Relaxed structures: R-3m Ba3P2O8(0001) on Fm-3m ZrO2(111)

3 cells of Ba3P2O8(0001) on 7 of ZrO2(111), with [1-100] along [2-31]; the film is strained by −1.6% and −1.6% in the plane and +1.4% along its normal. The learned potential PET-MAD placed the film on the substrate, for up to three pairs of terminations. DFT then relaxed up to 6 Å on each side of the interface, with the rest of the substrate held and the rest of the film rigid, and the same atoms of each slab alone.

The interface (27 Ba, 170 O, 18 P and 49 Zr atoms), relaxed in r2SCAN+rVV10:
264
Lattice="-1.7963 9.3339 0 -7.1852 -6.2226 0 0 0 56" pbc="T T F"
O -7.182 -4.148 7.467
O -5.386 -1.037 7.467
O -1.793 -1.037 7.467
O -7.182 2.074 7.467
O -3.59 2.074 7.467
O -5.386 5.186 7.467
O -1.793 5.186 7.467
Zr -5.391 -3.12 8.261
Zr -7.187 -0.008 8.261
Zr -3.594 -0.008 8.261
Zr -5.391 3.103 8.261
Zr -1.798 3.103 8.261
Zr -3.594 6.214 8.261
Zr -1.798 9.326 8.261
O -7.183 -2.076 9.001
O -3.591 -2.076 9.001
O -5.387 1.035 9.001
O -1.794 1.035 9.001
O -7.183 4.146 9.001
O -3.591 4.146 9.001
O -1.794 7.258 9.001
O -5.388 -3.113 10.409
O -7.184 -0.002 10.409
O -3.592 -0.002 10.409
O -5.388 3.109 10.409
O -1.796 3.109 10.409
O -3.592 6.221 10.409
O -1.796 9.332 10.409
Zr -7.19 -2.076 11.154
Zr -3.597 -2.076 11.154
Zr -5.393 1.035 11.154
Zr -1.801 1.035 11.154
Zr -7.19 4.146 11.154
Zr -3.597 4.146 11.154
Zr -1.801 7.257 11.154
O -7.184 -4.15 11.883
O -5.388 -1.039 11.883
O -1.796 -1.039 11.883
O -7.184 2.073 11.883
O -3.592 2.072 11.883
O -5.388 5.184 11.883
O -1.796 5.184 11.883
O -7.185 -2.074 13.353
O -3.593 -2.074 13.353
O -5.389 1.037 13.353
O -1.796 1.037 13.353
O -7.185 4.148 13.353
O -3.593 4.148 13.353
O -1.796 7.26 13.353
Zr -7.185 -4.148 14.086
Zr -5.389 -1.037 14.086
Zr -1.796 -1.037 14.086
Zr -7.185 2.074 14.086
Zr -3.593 2.074 14.086
Zr -5.389 5.186 14.086
Zr -1.796 5.186 14.086
O -5.389 -3.111 14.82
O -7.185 0 14.82
O -3.593 0 14.82
O 0 0 14.82
O -5.389 3.111 14.82
O -1.796 3.111 14.82
O -3.593 6.223 14.82
O -7.185 -4.148 16.287
O -5.389 -1.037 16.287
O -1.796 -1.037 16.287
O -7.185 2.074 16.287
O -3.593 2.074 16.287
O -5.389 5.186 16.287
O -1.796 5.186 16.287
Zr -5.389 -3.111 17.02
Zr -7.185 0 17.02
Zr -3.593 0 17.02
Zr 0 0 17.02
Zr -5.389 3.111 17.02
Zr -1.796 3.111 17.02
Zr -3.593 6.223 17.02
O -7.185 -2.074 17.753
O -3.593 -2.074 17.753
O -5.389 1.037 17.753
O -1.796 1.037 17.753
O -7.185 4.148 17.753
O -3.593 4.148 17.753
O -1.796 7.26 17.753
O -5.389 -3.111 19.22
O -7.185 0 19.22
O -3.593 0 19.22
O 0 0 19.22
O -5.389 3.111 19.22
O -1.796 3.111 19.22
O -3.593 6.223 19.22
Zr -7.185 -2.074 19.953
Zr -3.593 -2.074 19.953
Zr -5.389 1.037 19.953
Zr -1.796 1.037 19.953
Zr -7.185 4.148 19.953
Zr -3.593 4.148 19.953
Zr -1.796 7.26 19.953
O -7.185 -4.148 20.686
O -5.389 -1.037 20.686
O -1.796 -1.037 20.686
O -7.185 2.074 20.686
O -3.593 2.074 20.686
O -5.389 5.186 20.686
O -1.796 5.186 20.686
O -7.183 -2.071 22.155
O -3.595 -2.08 22.172
O -5.394 1.038 22.163
O -1.805 1.034 22.164
O -7.178 4.147 22.16
O -3.587 4.142 22.164
O -1.793 7.268 22.17
Zr -7.178 -4.144 22.909
Zr -5.399 -1.045 22.904
Zr -1.792 -1.038 22.904
Zr -7.194 2.077 22.884
Zr -3.581 2.064 22.883
Zr -5.388 5.199 22.892
Zr -1.798 5.176 22.903
O -7.187 -6.191 23.641
O -5.409 -3.123 23.648
O -7.185 -0.005 23.642
O -3.614 -0.007 23.637
O -5.38 3.111 23.625
O -1.774 3.11 23.64
O -3.577 6.209 23.637
O -1.789 -1.04 25.016
O -7.207 2.075 25.024
O -3.547 2.072 25.033
O -5.399 5.218 25.032
O -7.188 -4.136 25.11
O -5.407 -1.067 25.066
O -1.79 5.161 25.065
Zr -5.38 3.108 25.716
Zr -5.375 -3.127 25.827
Zr -7.179 0.028 25.775
Zr -3.603 -0.003 25.772
Zr -1.807 3.114 25.799
Zr -3.593 6.221 25.798
Zr -1.802 9.327 25.8
O -5.39 1.064 26.498
O -3.636 4.139 26.546
O -7.2 -2.048 26.628
O -3.549 -2.048 26.57
O -1.811 0.954 26.595
O -7.121 4.126 26.565
O -1.819 7.27 26.55
Ba -2.026 -0.627 29.348
Ba -7.428 -1.664 29.422
Ba -5.615 3.524 29.362
O -5.505 -3.638 29.713
O -6.666 0.974 29.748
O -8.304 2.867 29.736
O -4.682 -1.273 29.773
O -3.716 1.532 29.773
O -1.257 2.014 29.794
O -2.901 3.899 29.807
O -4.842 6.155 29.765
O -1.94 6.723 29.817
P -4.417 -2.702 30.294
P -8.022 1.458 30.31
P -2.628 2.474 30.335
O -4.445 -2.733 31.837
Ba -6.801 -4.777 31.854
O -2.03 -0.646 31.926
Ba -5.029 0.412 31.857
O -7.984 1.497 31.852
O -2.637 2.456 31.878
O -5.612 3.526 31.93
Ba -3.238 5.595 31.872
O -7.419 -1.659 31.966
P -7.416 -1.666 33.502
P -2.027 -0.63 33.465
P -5.619 3.519 33.471
O -7.138 -3.095 34.019
O -6.316 -0.714 34.024
O -3.402 -0.156 33.992
O -0.929 0.324 33.987
O -5.346 2.092 33.995
O -6.993 3.994 33.996
O -4.524 4.47 34.005
O -1.605 5.031 34.026
O -3.547 7.28 34.004
Ba -4.422 -2.704 34.547
Ba -8.015 1.445 34.547
Ba -2.626 2.482 34.547
Ba -6.817 -4.777 36.3
Ba -5.02 0.408 36.3
Ba -3.224 5.594 36.3
O -3.107 -1.598 36.848
O -7.713 -0.246 36.849
O -2.325 0.791 36.849
O -6.7 2.55 36.848
O -1.311 3.588 36.848
O -5.917 4.939 36.849
O -6.036 -2.118 36.851
O -4.24 3.068 36.851
O -2.443 8.253 36.851
P -7.416 -1.667 37.386
P -2.027 -0.63 37.386
P -5.619 3.519 37.386
O -7.417 -1.667 38.92
O -2.028 -0.63 38.92
O -5.62 3.518 38.92
O -6.818 -4.779 38.99
Ba -4.421 -2.704 38.955
O -5.022 0.406 38.99
Ba -8.014 1.445 38.955
Ba -2.625 2.482 38.955
O -3.226 5.592 38.99
P -6.817 -4.778 40.523
P -5.021 0.407 40.523
P -3.225 5.592 40.523
O -5.737 -3.81 41.059
O -4.723 -1.013 41.061
O -6.399 0.861 41.061
O -3.941 1.376 41.059
O -1.01 1.898 41.061
O -8.315 3.135 41.061
O -2.926 4.172 41.061
O -4.602 6.046 41.061
O -2.144 6.561 41.059
Ba -7.416 -1.667 41.61
Ba -2.027 -0.63 41.61
Ba -5.62 3.519 41.61
Ba -4.421 -2.703 43.363
Ba -8.014 1.445 43.363
Ba -2.625 2.482 43.363
O -7.115 -3.358 43.913
O -6.101 -0.561 43.911
O -3.641 -0.043 43.914
O -0.712 0.476 43.911
O -5.318 1.828 43.913
O -7.234 4.105 43.914
O -4.305 4.625 43.911
O -1.845 5.142 43.914
O -3.522 7.013 43.913
P -6.817 -4.778 44.443
P -5.021 0.407 44.443
P -3.225 5.593 44.443
O -6.819 -4.78 45.982
O -4.421 -2.709 46.017
Ba -7.414 -1.665 46.039
Ba -2.025 -0.628 46.039
O -5.022 0.406 45.982
O -8.014 1.44 46.017
O -2.625 2.477 46.017
Ba -5.618 3.521 46.039
O -3.226 5.591 45.982
P -4.421 -2.704 47.559
P -8.013 1.444 47.559
P -2.625 2.481 47.559
O -5.787 -2.235 48.104
O -3.334 -1.753 48.102
O -7.734 0.028 48.108
O -2.345 1.065 48.108
O -6.926 2.396 48.102
O -3.99 2.951 48.104
O -1.537 3.433 48.102
O -5.938 5.214 48.108
O -2.194 8.136 48.104
Ba -6.816 -4.779 48.555
Ba -5.02 0.407 48.555
Ba -3.224 5.592 48.555

The strained slab of R-3m Ba3P2O8(0001) alone (27 Ba, 72 O and 18 P atoms), relaxed in r2SCAN+rVV10:
117
Lattice="-1.7963 9.3339 0 -7.1852 -6.2226 0 0 0 33.6" pbc="T T F"
Ba -7.411 -1.675 7.212
Ba -2.022 -0.638 7.212
Ba -5.615 3.51 7.212
O -5.51 -3.659 7.638
O -4.691 -1.293 7.636
O -6.645 0.963 7.634
O -3.714 1.527 7.637
O -1.256 2 7.632
O -8.283 2.855 7.637
O -2.895 3.892 7.637
O -4.849 6.148 7.633
O -1.917 6.712 7.637
P -4.417 -2.712 8.181
P -8.01 1.435 8.181
P -2.62 2.473 8.181
Ba -6.816 -4.786 9.715
O -4.412 -2.712 9.723
Ba -5.018 0.399 9.715
O -8.007 1.434 9.723
O -2.616 2.471 9.723
Ba -3.222 5.585 9.715
O -7.408 -1.677 9.773
O -2.019 -0.639 9.774
O -5.611 3.509 9.773
P -7.41 -1.676 11.314
P -2.021 -0.638 11.314
P -5.614 3.51 11.314
O -7.135 -3.101 11.844
O -6.314 -0.724 11.844
O -3.394 -0.164 11.841
O -0.925 0.313 11.844
O -5.339 2.084 11.843
O -6.987 3.984 11.841
O -4.518 4.462 11.844
O -1.598 5.021 11.841
O -3.542 7.27 11.844
Ba -4.417 -2.713 12.39
Ba -8.009 1.436 12.39
Ba -2.62 2.473 12.39
Ba -6.811 -4.786 14.143
Ba -5.015 0.399 14.143
Ba -3.219 5.585 14.143
O -6.031 -2.127 14.694
O -3.102 -1.607 14.691
O -7.708 -0.255 14.693
O -2.319 0.782 14.693
O -6.694 2.541 14.691
O -4.234 3.059 14.694
O -1.305 3.579 14.691
O -5.912 4.93 14.693
O -2.438 8.244 14.694
P -7.41 -1.676 15.23
P -2.021 -0.639 15.23
P -5.614 3.51 15.23
O -6.813 -4.788 16.833
Ba -4.416 -2.713 16.798
O -7.411 -1.676 16.763
O -2.022 -0.639 16.763
O -5.016 0.398 16.833
Ba -8.008 1.435 16.798
Ba -2.619 2.473 16.798
O -5.615 3.51 16.763
O -3.22 5.583 16.833
P -6.812 -4.787 18.366
P -5.016 0.398 18.366
P -3.219 5.583 18.366
O -5.731 -3.819 18.902
O -4.717 -1.022 18.904
O -6.393 0.852 18.904
O -3.935 1.367 18.902
O -1.004 1.889 18.904
O -8.31 3.126 18.904
O -2.921 4.163 18.904
O -4.597 6.037 18.904
O -2.139 6.552 18.902
Ba -7.411 -1.676 19.453
Ba -2.022 -0.639 19.453
Ba -5.614 3.51 19.453
Ba -4.416 -2.712 21.206
Ba -8.009 1.436 21.206
Ba -2.62 2.473 21.206
O -7.109 -3.367 21.756
O -6.096 -0.57 21.754
O -3.636 -0.052 21.757
O -0.707 0.467 21.754
O -5.313 1.819 21.756
O -7.228 4.096 21.757
O -4.299 4.616 21.754
O -1.839 5.133 21.757
O -3.517 7.004 21.756
P -6.812 -4.787 22.286
P -5.016 0.398 22.286
P -3.219 5.584 22.286
O -6.813 -4.789 23.825
O -5.017 0.397 23.825
O -3.221 5.582 23.825
O -4.416 -2.718 23.86
Ba -7.409 -1.674 23.882
Ba -2.02 -0.637 23.882
O -8.009 1.431 23.86
O -2.62 2.468 23.86
Ba -5.613 3.512 23.882
P -4.415 -2.713 25.402
P -8.008 1.435 25.402
P -2.619 2.472 25.402
O -5.781 -2.244 25.947
O -3.328 -1.762 25.945
O -6.921 2.387 25.945
O -3.985 2.942 25.947
O -1.532 3.424 25.945
O -2.189 8.127 25.947
O -7.728 0.019 25.952
O -2.34 1.056 25.952
O -5.932 5.205 25.952
Ba -6.811 -4.788 26.398
Ba -5.015 0.398 26.398
Ba -3.218 5.583 26.398
